Relaxed crystal structures

BaPd8As4 (I4/m), relaxed in r2SCAN:
{"group": "I4/m", "cell": {"a": 10.887, "c": 4.103}, "sites": [["Ba", "2a", 0, 0, 0], ["Pd", "8h", 0.0186, 0.3644, 0], ["Pd", "8h", 0.2407, 0.6592, 0], ["As", "8h", 0.2346, 0.4311, 0]]}

BaPd4Ag8 (I4/mmm), relaxed in r2SCAN:
{"group": "I4/mmm", "cell": {"a": 9.414, "c": 5.492}, "sites": [["Ba", "2a", 0, 0, 0], ["Pd", "8f", 0.25, 0.25, 0.25], ["Ag", "8i", 0.3515, 0, 0], ["Ag", "8j", 0.2719, 0.5, 0]]}

Ba3Pd2Au3 (Cmcm), relaxed in r2SCAN:
{"group": "Cmcm", "cell": {"a": 4.597, "b": 11.785, "c": 17.153}, "sites": [["Ba", "4c", 0, 0.0963, 0.25], ["Ba", "8f", 0, 0.3707, 0.0873], ["Pd", "8f", 0, 0.3308, 0.6202], ["Au", "4c", 0, 0.8089, 0.25], ["Au", "8f", 0, 0.0851, 0.0563]]}

Ba3Pd2Au3 (P-62m), relaxed in r2SCAN:
{"group": "P-62m", "cell": {"a": 8.087, "c": 4.248}, "sites": [["Ba", "3g", 0.6546, 0, 0.5], ["Pd", "2c", "1/3", "2/3", 0], ["Au", "3f", 0.3268, 0, 0]]}

Ba3Pd2Au3 (Cmcm), relaxed in PBEsol:
{"group": "Cmcm", "cell": {"a": 4.53, "b": 11.629, "c": 16.826}, "sites": [["Ba", "4c", 0, 0.0965, 0.25], ["Ba", "8f", 0, 0.3726, 0.089], ["Pd", "8f", 0, 0.3282, 0.6196], ["Au", "4c", 0, 0.8112, 0.25], ["Au", "8f", 0, 0.0869, 0.055]]}

BaPdSi3 (I4mm), relaxed in PBEsol:
{"group": "I4mm", "cell": {"a": 4.373, "c": 10.076}, "sites": [["Ba", "2a", 0, 0, 0], ["Pd", "2a", 0, 0, 0.3544], ["Si", "2a", 0, 0, 0.6091], ["Si", "4b", 0, 0.5, 0.2443]]}

Ba5Pd2Au5 (C2/m), relaxed in r2SCAN:
{"group": "C2/m", "cell": {"a": 16.862, "b": 4.528, "c": 12.635, "beta": 131.19}, "sites": [["Ba", "2a", 0, 0, 0], ["Ba", "4i", 0.3036, 0, 0.4139], ["Ba", "4i", 0.38, 0, 0.1817], ["Pd", "4i", 0.3875, 0, 0.7414], ["Au", "2c", 0, 0, 0.5], ["Au", "4i", 0.0641, 0, 0.3327], ["Au", "4i", 0.2936, 0, 0.8562]]}
